Relaxed structures: amorphous SiO2/HfO2 with an oxide layer of 50% Ho and 50% In

Each slab has the added oxide between SiO2 below and HfO2 above. Learned potentials melted, quenched and relaxed it. DFT then relaxed only its middle, for up to 12 steps.

A slab (Hf24Ho4In4O108Si24), relaxed in r2SCAN:
164
Lattice="10.5 0 0 0 10.5 0 0 0 29" pbc="T T F"
O 2.688 8.373 5.223
O 8.114 7.74 5.32
O 5.634 8.903 5.263
O 0.233 7.231 5.544
O 8.917 5.226 5.555
O 9.83 2.774 5.767
O 2.514 5.866 5.893
Si 4.132 8.754 5.925
O 1.936 1.716 6.043
O 7.098 3.295 5.971
Si 9.237 6.753 5.983
Si 1.753 7.309 6.07
Si 7.04 8.724 6.067
O 4.581 2.198 6.232
O 4.945 4.82 6.213
Si 8.638 3.799 6.268
O 7.721 10.191 6.286
O 3.812 10.216 6.532
O 10.269 0.332 6.639
Si 0.407 1.832 6.595
Si 5.612 3.394 6.636
Si 3.354 1.25 6.744
Si 3.883 5.871 6.788
O 4.424 7.41 6.813
Si 8.854 0.055 7.398
O 9.16 6.843 7.606
O 6.888 8.104 7.588
O 1.863 7.658 7.69
O 8.757 3.938 7.895
O 0.353 2.418 8.133
O 8.46 1.379 8.248
O 5.71 3.415 8.241
O 3.043 1.366 8.312
O 3.432 5.638 8.343
O 9.001 9.326 8.443
Si 8.254 7.881 8.46
Si 9.342 2.672 8.726
Si 2.546 6.866 8.968
Si 5.576 3.392 9.829
O 3.422 7.912 9.8
Si 3.218 1.412 9.886
O 1.362 6.293 9.938
O 7.935 7.41 9.953
O 4.582 2.188 10.259
O 9.761 2.897 10.288
O 5 4.817 10.314
O 1.941 2.208 10.437
O 6.981 3.108 10.63
O 3.332 10.46 10.559
Si 3.893 8.95 10.916
Si 0.657 2.831 11.133
O 5.49 9.086 11.068
Si 1.525 5.831 11.472
O 1.045 4.308 11.68
Si 4.533 5.303 11.783
O 3.094 6.077 11.829
In 7.073 7.584 11.827
Si 7.303 2.719 12.185
O 8.388 1.533 12.333
O 0.464 2.022 12.512
O 4.029 3.919 12.507
O 5.642 6.154 12.506
O 3.364 8.821 12.469
O 5.905 2.014 12.74
O 0.825 6.646 12.669
Ho 5.014 10.37 12.937
O 8.669 6.97 13.001
O 7.591 3.889 13.225
Si 9.666 1.441 13.34
Si 4.646 2.822 13.475
O 6.538 8.855 13.474
Si 10.005 6.716 13.784
O 9.906 10.464 13.831
O 3.765 1.573 13.894
Ho 2.59 7.541 14.143
O 9.625 2.537 14.545
O 10.01 5.236 14.563
O 0.227 7.91 14.646
Ho 1.129 3.603 14.682
O 5.073 3.561 14.836
O 4.862 7.421 14.984
Si 5.969 8.648 14.992
O 2.813 5.517 15.07
O 5.138 10.064 15.089
Hf 8.183 3.874 15.18
O 1.395 1.379 15.403
Hf 0.582 9.918 15.369
Hf 4.933 5.463 15.593
O 2.327 9.097 15.584
O 7.14 2.272 15.928
O 6.947 5.293 15.935
Ho 5.006 1.5 16.095
O 7.019 8.576 16.172
O 1.324 3.693 16.759
Hf 1.91 1.759 17.316
O 8.918 3.646 17.312
O 0.617 10.299 17.331
O 3.697 2.682 17.366
O 4.408 5.025 17.377
In 2.225 5.561 17.35
O 1.024 7.285 17.462
O 3.599 7.426 17.62
O 3.32 0.156 17.654
O 8.51 0.081 17.805
O 8.912 7.158 17.767
Hf 7.688 1.993 17.924
Hf 2.21 8.867 17.888
In 7.712 5.317 18.016
O 5.908 1.072 18.058
Hf 7.557 8.635 18.086
O 6.444 6.818 18.492
O 6.497 3.604 18.684
O 0.763 1.825 18.959
Hf 4.566 3.67 19.044
O 0.994 5.335 19.094
Hf 10.043 0.065 19.215
Hf 10.32 7.068 19.186
O 5.907 9.096 19.163
Hf 4.602 0.148 19.277
In 10.258 3.676 19.262
Hf 4.72 7.255 19.254
O 0.826 8.93 19.424
O 8.786 1.894 19.682
O 8.93 5.393 19.741
O 3.445 8.94 19.708
O 8.811 8.896 19.75
O 3.744 1.942 19.804
O 3.817 5.428 19.758
O 4.796 0.162 21.39
O 10.045 0.164 21.389
O 4.791 3.672 21.388
O 10.042 3.664 21.39
O 4.797 7.164 21.388
O 10.046 7.167 21.387
O 2.269 0.166 21.585
O 7.52 0.165 21.581
O 2.266 3.665 21.585
O 7.516 3.666 21.584
O 2.272 7.167 21.579
O 7.521 7.167 21.587
Hf 3.382 1.916 21.874
Hf 8.634 1.916 21.874
Hf 3.385 5.417 21.872
Hf 8.633 5.416 21.873
Hf 3.389 8.917 21.873
Hf 8.638 8.916 21.875
Hf 0.8 0.163 22.973
Hf 6.053 0.164 22.972
Hf 0.796 3.664 22.974
Hf 6.046 3.666 22.971
Hf 0.803 7.165 22.969
Hf 6.05 7.165 22.973
O 4.756 1.921 23.343
O 10.005 1.916 23.346
O 4.753 5.419 23.348
O 10.006 5.419 23.344
O 4.761 8.915 23.348
O 10.012 8.917 23.347
O 1.946 1.914 23.401
O 7.196 1.914 23.397
O 1.947 5.416 23.395
O 7.195 5.414 23.398
O 1.953 8.914 23.396
O 7.202 8.917 23.399

A slab (Hf24Ho4In4O108Si24), relaxed in r2SCAN:
164
Lattice="10.5 0 0 0 10.5 0 0 0 29" pbc="T T F"
O 8.064 9.692 5.098
O 6.904 7.275 5.339
O 8.141 2.042 5.539
O 1.685 6.778 5.609
O 9.667 7.594 5.614
O 1.143 9.414 5.603
O 4.306 6.373 5.736
Si 8.178 8.204 5.803
O 1.596 1.596 5.917
O 2.412 4.269 5.977
Si 8.206 0.493 6.093
Si 0.683 7.931 6.137
O 10.346 3.455 6.292
Si 2.838 5.842 6.263
Si 5.647 7.048 6.392
Si 0.858 0.258 6.485
O 9.749 0.4 6.607
Si 1.409 3.101 6.55
Si 8.802 3.103 6.616
O 8.108 4.556 6.791
O 5.395 8.51 7.121
O 6.993 0.261 7.188
O 7.948 8.412 7.424
O 6.148 6.028 7.54
O 0.767 7.976 7.767
O 2.857 6.079 7.857
Si 6.639 9.309 7.856
O 8.52 2.298 8.013
O 1.36 10.481 8.008
O 1.627 2.932 8.137
Si 7.375 5.182 8.108
O 8.441 6.266 8.803
Si 0.899 9.18 8.858
O 6.852 3.969 9.042
Si 7.721 2.604 9.419
Si 3.266 5.82 9.4
O 6.657 8.767 9.41
Si 2.481 2.912 9.518
O 3.5 4.197 9.494
O 4.465 6.949 9.49
O 9.861 8.796 9.484
O 4.352 9.625 9.517
O 3.187 1.45 9.551
Si 8.761 7.6 9.685
O 6.764 1.418 9.952
Si 5.15 8.307 10.003
O 1.877 9.507 10.15
Si 3.222 0.01 10.303
O 2.025 6.245 10.385
O 8.812 3.005 10.544
O 1.54 3.002 10.819
O 8.398 7.37 11.162
O 4.816 5.493 11.556
O 5.362 8.173 11.58
O 3.84 0.292 11.774
In 6.118 0.964 11.835
Si 1.844 6.368 12.027
Si 8.771 3.286 12.157
Si 1.386 3.332 12.414
O 8.085 4.752 12.442
Si 4.681 6.898 12.356
O 3.116 7.269 12.498
O 1.889 4.87 12.644
O 0.566 7.173 12.61
O 10.285 3.299 12.706
In 6 4.348 12.72
O 7.788 2.164 12.834
O 5.177 2.435 12.982
Ho 8.891 6.939 13.215
O 2.213 2.343 13.357
O 7.627 8.54 13.57
O 5.483 6.628 13.701
O 5.737 10.443 13.698
Hf 3.615 0.981 13.859
O 10.195 9.933 14.004
In 1.236 8.519 14.31
O 2.61 10.013 14.427
Si 6.755 9.412 14.542
O 6.341 4.234 14.764
Ho 6.541 2.133 14.86
O 7.782 0.176 15.082
Si 9.467 0.257 15.135
O 9.853 1.879 15.239
O 8.078 6.156 15.187
O 2.453 7.086 15.161
Hf 6.091 6.105 15.496
O 4.607 1.486 15.617
O 10.279 7.463 15.579
O 0.635 4.447 15.662
O 6.036 8.42 15.671
Si 10.259 3.144 16.199
O 4.367 5.279 16.181
Hf 2.351 5.594 16.279
Hf 9.5 5.849 16.513
O 8.876 3.877 16.592
O 9.719 10.232 16.637
O 0.492 2.585 17.565
O 2.849 3.885 17.622
O 0.974 6.305 17.685
O 6.22 6.328 17.69
Ho 0.011 8.417 17.73
O 6.407 10.2 17.736
Ho 4.793 1.195 17.815
In 5.291 8.319 17.759
O 5.86 3.175 17.913
O 1.31 10.187 17.932
O 8.83 6.993 18.047
O 3.573 6.731 18.175
Hf 10.146 0.868 18.325
Hf 4.62 4.843 18.255
O 3.957 9.63 18.543
O 8.367 1.597 18.853
O 9.25 9.653 19.126
O 3.232 1.573 19.277
Hf 1.972 3.185 19.325
Hf 7.227 3.131 19.436
O 8.461 4.657 19.37
Hf 7.475 6.357 19.408
Hf 7.364 10.212 19.445
Hf 2.042 6.348 19.486
Hf 2.397 10.212 19.52
O 1.27 8.258 19.805
O 6.44 8.288 19.78
O 0.781 1.341 19.949
O 3.35 4.716 19.858
O 0.8 4.785 19.948
O 5.992 4.912 19.918
O 6.089 1.313 19.966
O 2.042 3.071 21.578
O 7.298 3.067 21.587
O 2.047 6.566 21.578
O 7.298 6.561 21.583
O 2.042 10.064 21.578
O 7.292 10.07 21.585
O 4.768 3.067 21.772
O 10.018 3.071 21.783
O 4.77 6.566 21.78
O 10.019 6.57 21.775
O 4.766 10.069 21.78
O 10.012 10.067 21.77
Hf 0.628 1.317 22.058
Hf 5.883 1.319 22.07
Hf 0.633 4.821 22.064
Hf 5.885 4.816 22.066
Hf 0.632 8.32 22.06
Hf 5.881 8.318 22.066
Hf 3.295 3.066 23.162
Hf 8.546 3.068 23.173
Hf 3.294 6.566 23.166
Hf 8.548 6.567 23.168
Hf 3.292 10.066 23.165
Hf 8.546 10.066 23.167
O 1.996 1.317 23.531
O 7.249 1.321 23.546
O 1.997 4.822 23.541
O 7.249 4.816 23.544
O 1.999 8.319 23.535
O 7.251 8.316 23.537
O 4.437 1.321 23.59
O 9.691 1.312 23.586
O 4.439 4.812 23.585
O 9.692 4.822 23.591
O 4.44 8.316 23.591
O 9.693 8.319 23.588

A slab (Hf24Ho4In4O108Si24), relaxed in r2SCAN:
164
Lattice="10.5 0 0 0 10.5 0 0 0 29" pbc="T T F"
O 3.106 8.949 5.106
O 0.48 10.253 5.136
O 5.95 8.423 5.258
O 4.925 0.256 5.587
O 8.492 9.428 5.694
O 8.967 1.576 5.836
Si 4.584 9.181 5.784
Si 1.683 9.349 5.83
O 7.892 6.78 5.933
Si 9.61 0.079 6.014
Si 7.364 8.308 6.102
O 0.907 7.991 6.223
O 6.48 2.259 6.35
O 8.209 4.13 6.526
O 10.202 5.732 6.645
Si 5.309 1.259 6.791
Si 8.014 2.541 6.758
Si 8.597 5.654 6.877
O 2.145 10.183 7.141
O 3.987 2.076 7.16
Si 0.682 6.831 7.301
O 4.511 8.769 7.378
O 10.131 0.107 7.571
O 2.105 6.207 7.673
O 7.072 8.589 7.685
Si 1.116 0.447 8.135
O 5.833 0.377 8.054
O 1.533 2.036 8.12
O 8.243 2.182 8.33
Si 5.747 9.278 8.324
Si 3.064 2.583 8.358
O 3.358 4.165 8.425
O 8.265 6.064 8.426
O 0.012 7.313 8.706
Si 2.675 5.5 8.993
Si 9.192 6.837 9.549
O 1.057 0.083 9.708
O 3.571 1.876 9.726
Si 8.061 1.626 9.802
O 1.437 4.953 9.871
O 3.551 6.533 9.883
O 5.46 9.067 9.897
O 8.17 10.483 9.893
O 6.598 2.025 10.308
O 8.219 7.956 10.26
Ho 5.024 0.796 10.665
O 9.296 2.306 10.683
O 2.178 8.661 10.745
O 9.789 6.003 10.823
Si 1.06 9.805 11.122
Si 2.949 7.347 11.173
In 6.188 7.516 11.233
Si 8.453 9.501 11.169
Si 0.734 5.376 11.254
O 6.121 5.451 11.395
O 10.047 9.263 11.442
O 1.859 6.406 11.946
O 4.207 7.519 12.193
O 7.212 9.066 12.224
O 8.384 0.662 12.349
Si 8.927 2.207 12.263
O 0.587 4.182 12.268
O 7.642 3.204 12.428
Si 6.712 4.478 12.533
O 1.596 10.482 12.473
O 5.235 1.253 12.9
O 5.282 3.904 13.321
O 7.625 5.486 13.441
O 9.877 2.369 13.55
O 2.943 2.401 13.603
Si 4.535 2.423 13.781
Ho 4.027 5.872 13.793
Ho 7.047 0.397 14.003
Hf 1.205 3.517 14.042
O 2.323 4.992 14.464
Ho 1.857 0.085 14.562
O 6.029 7.072 14.644
Si 7.478 6.384 14.749
O 9.103 0.159 14.89
O 8.737 7.317 15.112
O 7.522 2.333 15.209
O 3.911 10.003 15.291
O 1.02 1.886 15.419
O 4.9 2.186 15.383
O 10.122 4.238 15.416
O 3.63 7.106 15.591
O 6.964 9.385 15.64
Hf 9.507 1.96 15.712
O 4.789 4.743 15.893
O 7.595 5.222 15.981
Hf 5.135 8.534 15.951
Hf 9.002 9.062 16.043
O 0.608 9.288 15.979
Hf 6.304 3.396 16.473
Si 9.124 4.8 16.517
Si 4.046 5.945 16.689
In 4.194 0.94 17.048
O 8.727 3.407 17.326
O 5.305 6.772 17.41
O 9.606 0.726 17.454
O 5.115 9.599 17.637
O 2.279 0.523 17.726
O 6.156 1.698 17.682
O 2.859 5.653 17.705
O 9.543 5.701 17.793
O 9.406 8.71 18.04
Hf 0.831 9.652 17.962
O 6.041 4.181 18.429
O 3.887 2.538 18.727
O 1.528 8.088 18.841
O 0.196 2.69 19.347
Hf 9.392 4.173 19.302
Hf 5.82 6.086 19.31
O 7.042 7.796 19.288
Hf 9.135 1.081 19.39
In 2.122 1.794 19.448
In 9.074 7.238 19.429
Hf 5.795 2.349 19.509
Hf 2.471 6.51 19.459
Hf 5.599 9.226 19.497
O 4.294 7.736 19.643
O 7.954 2.718 19.708
O 0.453 0.124 19.867
O 7.46 0.059 19.93
O 4.429 0.299 20.011
O 7.818 5.443 19.968
O 0.533 5.503 19.956
O 4.117 5.258 20.052
O 2.364 1.459 21.585
O 5.865 1.459 21.589
O 9.365 1.46 21.588
O 2.366 6.711 21.594
O 5.865 6.707 21.592
O 9.368 6.711 21.591
O 2.369 4.184 21.784
O 5.867 4.18 21.785
O 9.368 4.184 21.789
O 2.368 9.432 21.787
O 5.868 9.43 21.783
O 9.367 9.432 21.785
Hf 0.616 0.047 22.07
Hf 4.119 0.045 22.069
Hf 7.619 0.047 22.072
Hf 0.618 5.299 22.076
Hf 4.118 5.298 22.074
Hf 7.618 5.296 22.073
Hf 2.367 2.709 23.171
Hf 5.867 2.708 23.175
Hf 9.367 2.709 23.174
Hf 2.366 7.961 23.179
Hf 5.867 7.96 23.175
Hf 9.367 7.96 23.176
O 0.617 1.414 23.542
O 4.117 1.413 23.54
O 7.618 1.413 23.546
O 0.616 6.665 23.55
O 4.119 6.664 23.547
O 7.618 6.664 23.545
O 0.62 3.854 23.599
O 4.117 3.855 23.599
O 7.616 3.854 23.601
O 0.617 9.108 23.598
O 4.118 9.106 23.599
O 7.615 9.105 23.6

A slab (Hf24Ho4In4O108Si24), relaxed in r2SCAN:
164
Lattice="10.5 0 0 0 10.5 0 0 0 29" pbc="T T F"
O 5.563 3.87 5.215
O 8.309 4.967 5.23
O 2.836 3.386 5.45
O 0.028 6.51 5.489
O 0.514 9.245 5.605
O 0.252 3.848 5.713
O 1.137 1.319 5.907
Si 7.028 4.199 5.917
Si 9.777 5.136 5.951
O 6.629 0.207 6.11
O 9.182 0.542 6.129
O 7.637 2.713 6.126
Si 4.324 3.213 6.092
O 4.456 1.588 6.22
Si 1.472 2.885 6.186
Si 0.607 7.782 6.319
O 4.326 9.26 6.269
Si 0.201 0.11 6.44
Si 7.81 1.194 6.625
O 2.194 7.564 6.637
Si 5.103 0.162 6.662
O 6.644 5.121 7.212
Si 3.623 8.075 7.208
O 4.559 6.758 7.421
O 4.365 4.037 7.514
O 9.522 5.233 7.539
O 10.154 7.907 7.643
O 1.792 2.909 7.778
Si 5.218 5.362 7.98
O 0.399 10.289 8.062
O 7.838 1.337 8.227
O 5.194 0.178 8.269
O 3.38 8.829 8.633
Si 10.381 8.952 8.875
Si 9.678 4.95 9.093
Si 1.943 3.676 9.283
O 0.776 4.765 9.257
O 8.633 3.756 9.365
Si 4.279 9.92 9.402
Si 8.1 2.238 9.536
O 5.642 5.34 9.509
O 8.962 9.125 9.675
O 3.243 4.537 9.908
O 0.806 8.057 9.913
O 9.364 1.463 10.126
O 9.476 6.144 10.179
O 3.296 0.354 10.272
O 5.238 9.061 10.38
O 6.775 2.22 10.468
O 1.565 2.709 10.522
Si 4.595 5.04 10.703
Si 0.112 7.027 10.979
O 0.722 10.466 11.115
Si 8.57 8.828 11.221
O 4.63 6.554 11.409
Si 9.89 0.813 11.46
Si 5.539 7.942 11.496
O 7.197 8.015 11.453
Si 2.321 0.055 11.572
O 5.173 3.933 11.714
O 1.134 6.247 11.949
Si 6.419 2.851 11.951
O 9.686 7.939 11.988
O 8.63 10.316 11.967
Si 1.375 2.596 12.143
O 2.697 9.233 12.312
O 10.355 2.023 12.425
O 2.402 1.403 12.529
O 7.734 3.481 12.569
O 5.851 1.687 12.95
O 1.563 3.933 13.009
O 5.287 8.449 12.991
Si 0.95 5.416 13.395
Ho 6.523 10.124 13.551
Ho 3.276 7.787 13.772
O 9.907 5.371 13.851
In 8.691 3.664 14.381
O 1.869 6.178 14.466
O 8.193 9.6 14.738
O 4.431 6.461 14.956
Ho 8.66 7.179 14.966
Ho 5.14 2.14 15.068
O 10.068 2.219 15.076
O 7.428 5.187 15.053
O 5.359 10.449 15.218
O 3.202 1.198 15.526
O 7.383 2.197 15.695
O 3.073 8.512 15.779
Hf 8.895 0.626 15.913
O 4.421 3.95 15.868
O 0.181 10.26 15.98
In 1.303 1.483 16.062
Hf 5.769 5.713 16.073
O 10.302 7.574 16.057
O 6.995 7.395 16.448
Hf 2.578 6.482 16.608
Hf 3.9 10.089 16.641
O 1.901 4.642 17.24
O 9.534 1.965 17.635
Hf 0.284 8.753 17.569
O 8.634 10.104 17.638
In 7.671 3.239 17.669
O 5.993 4.408 17.747
O 9.223 4.62 17.651
O 4.26 6.085 17.653
O 2.071 10.213 17.672
O 4.723 1.768 17.816
Hf 3.758 3.636 17.781
O 5.515 9.687 17.875
O 2.073 2.312 18.019
O 1.7 7.481 17.99
Hf 7.268 8.548 18.117
Hf 0.373 3.603 18.368
O 9.17 7.779 18.567
O 7.272 1.87 19.17
Hf 5.591 0.627 19.339
O 6.49 7.277 19.32
Hf 1.852 0.72 19.422
Hf 9.041 0.811 19.389
Hf 5.56 5.58 19.435
In 9.013 5.935 19.407
O 0.231 9.938 19.605
O 3.954 4.281 19.703
O 0.228 2.025 19.773
O 7.291 9.928 19.847
O 7.316 4.708 19.901
O 0.215 4.763 19.888
O 3.724 10.462 19.863
O 2 0.627 21.515
O 5.505 0.624 21.514
O 9.003 0.628 21.515
O 2.009 5.877 21.528
O 5.508 5.876 21.528
O 9.011 5.881 21.534
O 5.507 3.349 21.716
O 2.004 3.35 21.719
O 9.006 3.353 21.723
O 2.008 8.597 21.711
O 5.507 8.595 21.712
O 9.008 8.6 21.72
Hf 0.257 4.468 22.015
Hf 3.756 4.465 22.008
Hf 7.256 4.467 22.013
Hf 0.258 9.715 21.996
Hf 3.757 9.713 21.994
Hf 7.256 9.713 21.998
Hf 2.003 1.875 23.102
Hf 5.505 1.875 23.101
Hf 9.004 1.875 23.104
Hf 2.01 7.13 23.11
Hf 5.507 7.129 23.11
Hf 9.009 7.132 23.116
O 0.252 0.58 23.471
O 3.755 0.582 23.466
O 7.253 0.581 23.471
O 0.254 3.022 23.537
O 3.754 3.023 23.532
O 7.253 3.022 23.535
O 0.265 5.834 23.491
O 3.76 5.834 23.483
O 7.257 5.834 23.488
O 0.261 8.278 23.53
O 3.758 8.279 23.53
O 7.256 8.277 23.532

A slab (Hf24Ho4In4O108Si24), relaxed in r2SCAN:
164
Lattice="10.5 0 0 0 10.5 0 0 0 29" pbc="T T F"
O 8.124 0.929 5.372
O 7.974 6.078 5.516
O 0.269 1.223 5.644
O 9.106 3.44 5.573
O 7.489 8.835 5.589
O 5.513 0.102 5.685
Si 9.298 1.867 6.01
Si 7.098 10.354 6.034
O 2.879 0.58 6.184
O 4.642 2.486 6.277
Si 8.251 4.642 6.295
O 5.643 7.14 6.309
Si 7.268 7.373 6.27
O 1.047 9.253 6.449
O 6.774 4.021 6.494
O 4.247 4.987 6.531
Si 1.318 0.357 6.565
Si 4.408 0.924 6.569
O 2.831 7.26 6.628
Si 5.257 3.793 6.963
Si 4.265 6.544 6.952
Si 1.547 7.996 7.355
O 7.22 0.104 7.646
O 9.171 1.807 7.63
O 0.276 7.023 7.638
O 9.016 5.047 7.684
O 8.074 7.434 7.703
O 1.049 0.831 8.101
O 4.71 0.629 8.159
Si 9.333 6.546 8.258
O 5.75 8.758 8.462
O 5.366 3.629 8.576
O 4.401 6.579 8.573
Si 6.03 10.327 8.699
Si 10.263 1.562 8.783
O 2.059 8.61 8.762
O 2.837 3.448 9.136
O 0.231 2.957 9.441
Si 5.135 7.668 9.501
Si 4.311 3.627 9.769
O 9.654 0.574 9.864
O 9.246 6.543 9.854
O 6.292 0.217 10.211
Si 1.604 3.282 10.215
Si 2.499 8.592 10.349
O 4.119 8.486 10.442
O 6.07 6.857 10.588
O 4.243 4.998 10.659
O 4.806 2.518 10.829
O 1.446 4.664 11.003
O 10.161 8.71 10.962
O 2.022 7.245 11.121
O 2.21 9.981 11.113
Si 9.701 10.246 11.222
O 1.94 2.096 11.254
Si 9.414 7.277 11.277
Si 5.461 5.642 11.508
Si 6.756 0.345 11.753
O 8.209 10.174 11.753
O 6.43 4.391 11.863
Si 1.428 5.975 11.931
Si 1.793 0.72 12.095
Si 5.668 2.947 12.152
O 10.359 6.313 12.193
O 8.171 7.582 12.239
O 0.182 0.44 12.312
O 6.877 1.884 12.253
O 5.796 10.125 12.81
O 4.873 6.183 12.922
O 4.648 2.998 13.392
O 2.042 5.658 13.406
O 2.434 0.842 13.549
Ho 5.549 8.175 13.576
In 8.982 8.403 13.981
O 3.457 8.701 13.969
O 8.746 0.064 14.156
In 3.808 4.696 14.183
O 0.626 7.985 14.248
O 7.271 7.336 14.669
Si 2.112 8.412 14.786
Ho 3.962 0.429 15.066
Ho 0.794 5.772 15.44
O 5.514 4.664 15.541
O 5.747 9.458 15.466
Hf 7.394 0.29 15.553
Ho 0.009 0.38 15.572
O 5.918 1.664 15.596
O 2.325 4.198 15.633
O 9.235 4.786 15.724
In 7.339 5.613 15.667
O 1.941 9.774 15.705
O 2.434 7.294 15.961
O 9.108 9.115 15.99
O 8.668 1.713 16.281
O 3.681 1.949 16.909
Hf 5.473 3.132 16.903
O 0.584 2.019 17.137
Hf 9.327 3.34 17.32
O 0.221 7.266 17.371
O 3.856 9.906 17.405
Hf 2.235 3.362 17.546
O 7.334 4.148 17.533
O 0.539 4.6 17.478
In 5.718 8.697 17.469
O 7.3 7.148 17.591
O 7.416 10.03 17.562
Hf 2.25 8.55 17.726
O 0.386 9.86 17.7
O 4.018 4.336 17.762
Hf 9.169 8.547 17.919
O 4.24 7.425 18.015
O 5.789 1.916 18.643
Hf 3.947 0.731 18.903
O 9.134 1.91 18.938
Hf 0.481 0.843 19.023
Hf 7.556 5.703 19.029
Hf 0.393 5.975 19.018
Hf 7.428 0.788 19.123
O 2.247 1.908 19.116
Hf 3.823 5.824 19.081
O 2.077 7.115 19.155
O 9.219 4.539 19.365
O 9.145 7.069 19.365
O 2.119 4.609 19.471
O 2.249 9.889 19.459
O 5.66 9.938 19.509
O 9.117 9.895 19.533
O 5.707 5.114 19.569
O 3.929 0.583 21.148
O 7.43 0.583 21.15
O 0.43 0.576 21.151
O 0.433 5.826 21.155
O 3.93 5.834 21.152
O 7.429 5.835 21.155
O 0.432 3.3 21.345
O 3.931 3.308 21.348
O 7.434 3.309 21.343
O 0.43 8.55 21.336
O 3.931 8.557 21.35
O 7.429 8.557 21.348
Hf 2.18 4.421 21.637
Hf 5.682 4.426 21.633
Hf 9.184 4.423 21.637
Hf 2.179 9.67 21.629
Hf 5.68 9.674 21.635
Hf 9.181 9.672 21.63
Hf 0.43 1.832 22.736
Hf 3.929 1.835 22.733
Hf 7.431 1.839 22.732
Hf 0.43 7.087 22.734
Hf 3.93 7.085 22.739
Hf 7.43 7.089 22.739
O 2.179 0.54 23.101
O 5.677 0.545 23.104
O 9.179 0.542 23.103
O 2.183 5.793 23.109
O 5.678 5.794 23.107
O 9.181 5.795 23.108
O 2.178 2.982 23.166
O 5.683 2.986 23.158
O 9.181 2.985 23.163
O 2.175 8.235 23.16
O 5.681 8.236 23.167
O 9.184 8.237 23.159

A slab (Hf24Ho4In4O108Si24), relaxed in r2SCAN:
164
Lattice="10.5 0 0 0 10.5 0 0 0 29" pbc="T T F"
O 7.371 4.934 5.207
O 4.651 5.591 5.179
O 9.384 2.866 5.449
O 2.756 3.813 5.415
O 6.246 7.569 5.394
O 1.428 1.684 5.454
O 9.777 0.232 5.719
Si 6.162 5.963 5.696
O 4.251 1.66 5.881
Si 10.389 1.69 6.023
Si 8.045 3.649 6.035
Si 3.29 5.213 5.998
O 2.093 6.323 6.01
O 6.211 10.37 6.02
Si 2.782 2.344 6.103
O 6.855 2.518 6.059
O 8.3 8.687 6.167
Si 6.706 8.83 6.34
O 0.492 8.458 6.357
Si 5.757 1.38 6.494
Si 9.676 9.382 6.602
Si 1.117 7.121 7.049
O 6.214 5.723 7.302
O 8.59 4.231 7.475
O 3.717 4.89 7.528
O 10.267 6.33 7.534
O 10.495 1.789 7.654
O 2.528 2.356 7.722
O 6.161 8.542 7.837
O 5.701 1.542 8.107
O 9.468 9.701 8.173
O 0.676 4.146 8.339
Si 9.78 4.975 8.301
Si 5.046 5.304 8.333
O 2.06 7.514 8.32
Si 1.121 2.605 8.496
O 5.531 4.053 9.199
O 4.772 6.656 9.181
Si 5.466 8.129 9.231
Si 5.504 2.463 9.393
O 4.452 9.308 9.714
Si 9.848 9.803 9.744
O 9.156 5.222 9.752
Si 1.566 7.668 9.893
O 0.778 9.072 9.898
O 4.107 2.029 10.011
O 1.496 2.205 10.073
O 9.758 0.762 10.374
O 6.517 8.019 10.435
O 6.64 2.168 10.489
O 0.836 6.34 10.467
O 8.903 8.787 10.575
Si 2.838 1.713 10.878
O 2.719 7.936 10.992
Si 10.129 5.398 11.056
Si 3.641 9.257 11.143
O 2.735 0.143 11.232
Si 7.519 8.858 11.349
O 10.456 3.974 11.672
O 7.132 10.39 11.675
Si 6.788 1.423 11.889
Ho 10.14 1.902 12.113
O 9.316 6.289 12.129
O 3.032 2.514 12.312
O 4.502 9.114 12.467
O 7.903 2.263 12.74
O 5.416 1.368 12.795
O 7.576 8.161 12.796
Si 8.402 6.865 13.284
O 9.841 10.353 13.278
Si 4.196 2.262 13.441
O 7.295 5.848 13.928
O 4.987 3.563 14.044
O 0.343 2.314 14.336
In 7.257 3.726 14.259
In 0.385 8.888 14.323
Ho 4.686 9.79 14.421
O 9.337 7.402 14.535
O 3.593 1.273 14.581
In 8.523 0.143 14.891
O 2.331 9.033 14.962
O 9.2 4.505 15.107
O 8.381 2.154 15.394
Si 9.793 3.033 15.351
O 6.799 9.717 15.394
O 3.221 6.124 15.731
Ho 1.791 1.575 15.942
In 4.489 4.599 15.883
O 10.155 9.945 15.98
Ho 7.986 6.311 16.099
O 6.572 4.3 16.234
O 4.688 8.607 16.189
O 3.025 3.25 16.638
Hf 2.933 7.815 16.555
O 0.117 2.956 16.745
Hf 6.489 8.979 17.332
O 6.136 6.855 17.354
O 8.551 7.98 17.531
O 1.13 8.047 17.624
O 1.344 0.395 17.74
O 5.208 10.332 17.919
O 8.238 10.463 17.904
O 1.381 5.387 17.994
O 8.552 5.384 17.957
Hf 10.13 9.441 17.966
O 4.83 4.73 18.211
Hf 6.856 4.051 18.306
Hf 10.228 4.189 18.381
Hf 2.903 4.012 18.541
O 3.412 7.503 18.614
O 6.311 2.282 18.944
O 8.656 3.015 18.85
O 3.433 2.253 19.259
O 1.107 3.067 19.262
Hf 5.094 6.593 19.285
Hf 1.417 6.859 19.386
Hf 4.905 0.865 19.502
Hf 1.628 1.142 19.549
Hf 8.19 1.16 19.468
Hf 8.413 6.935 19.459
O 6.63 7.942 19.518
O 10.128 8.03 19.628
O 10.15 0.297 19.807
O 6.771 5.313 19.915
O 3.098 5.439 20.028
O 10.192 5.487 19.986
O 6.682 0.059 20.137
O 3.137 10.391 20.064
O 8.431 1.317 21.648
O 8.429 6.568 21.65
O 1.428 1.315 21.656
O 4.922 1.314 21.65
O 1.428 6.564 21.652
O 4.926 6.565 21.652
O 1.426 4.042 21.846
O 4.923 4.043 21.841
O 8.425 4.045 21.843
O 1.429 9.29 21.844
O 4.924 9.293 21.848
O 8.428 9.297 21.844
Hf 3.175 5.162 22.137
Hf 6.675 5.162 22.136
Hf 10.175 5.162 22.136
Hf 3.176 10.411 22.141
Hf 6.676 10.41 22.135
Hf 10.179 10.413 22.137
Hf 1.425 2.578 23.238
Hf 4.924 2.576 23.231
Hf 8.425 2.575 23.231
Hf 1.426 7.827 23.235
Hf 4.926 7.826 23.236
Hf 8.427 7.829 23.232
O 3.177 1.288 23.61
O 6.677 1.287 23.601
O 10.176 1.287 23.608
O 3.175 6.537 23.608
O 6.677 6.537 23.604
O 10.176 6.539 23.604
O 3.176 3.729 23.663
O 6.673 3.726 23.657
O 10.173 3.728 23.661
O 3.175 8.978 23.668
O 6.676 8.978 23.661
O 10.176 8.98 23.662
